Relaxed point defects in BaTa2O6 (P-31m)

Each is one defect in a periodic cell, named by the atoms that it adds and removes. Nearby atoms may have rearranged, and its site needn't be the most stable one. Unless it was free, the lattice is the bulk crystal's, which may come from another functional.

One O vacancy (Ba8O47Ta16), relaxed in r2SCAN:
71
Lattice="5.3511 9.2684 0 5.3511 -9.2684 0 0 0 -11.361" pbc="T T T"
O 1.516 -2.541 -9.786
O 1.516 2.541 -9.786
O 4.754 -4.677 -9.699
O 6.911 -2.806 -9.699
O 4.216 -1.883 -9.69
O 9.568 -1.789 -9.729
O 7.342 0 -9.673
O 9.568 1.789 -9.729
O 4.216 1.883 -9.69
O 6.911 2.806 -9.699
O 4.754 4.677 -9.699
Ta 5.313 -6.24 -8.629
Ta 7.963 -1.542 -8.595
Ta 7.963 1.542 -8.595
Ta 5.313 6.24 -8.629
Ta 5.309 -3.12 -8.548
Ta 2.658 -1.508 -8.517
Ta 2.658 1.508 -8.517
Ta 5.309 3.12 -8.548
O 5.943 -4.694 -7.521
O 9.077 -2.776 -7.483
O 8.519 0 -7.465
O 9.077 2.776 -7.483
O 5.943 4.694 -7.521
O 6.392 -7.457 -7.449
O 3.776 -2.766 -7.378
O 6.393 -1.88 -7.434
O 3.23 0 -7.365
O 6.393 1.88 -7.434
O 3.776 2.766 -7.378
O 6.392 7.457 -7.449
Ba 7.988 -4.6 -5.731
Ba 5.377 0 -5.72
Ba 10.622 0 -5.728
Ba 7.988 4.6 -5.731
O 6.942 -6.436 -3.992
O 4.76 -4.596 -4.006
O 6.937 -2.777 -3.999
O 9.619 -1.862 -3.999
O 4.256 -1.786 -3.983
O 2.032 0 -3.984
O 7.483 0 -3.994
O 4.256 1.786 -3.983
O 9.619 1.862 -3.999
O 6.937 2.777 -3.999
O 4.76 4.596 -4.006
O 6.942 6.436 -3.992
Ta 5.312 -6.141 -2.882
Ta 5.32 -3.052 -2.882
Ta 2.619 -1.547 -2.885
Ta 8.015 -1.544 -2.86
Ta 2.619 1.547 -2.885
Ta 8.015 1.544 -2.86
Ta 5.32 3.052 -2.882
Ta 5.312 6.141 -2.882
O 6.359 -7.399 -1.757
O 5.88 -4.597 -1.764
O 9.037 -2.851 -1.769
O 3.7 -2.779 -1.757
O 6.379 -1.79 -1.766
O 8.629 0 -1.764
O 6.379 1.79 -1.766
O 3.7 2.779 -1.757
O 9.037 2.851 -1.769
O 5.88 4.597 -1.764
O 6.359 7.399 -1.757
O 3.121 0 -1.73
Ba 7.969 -4.704 -0.032
Ba 0.07 0 -0.033
Ba 5.249 0 -0.027
Ba 7.969 4.704 -0.032
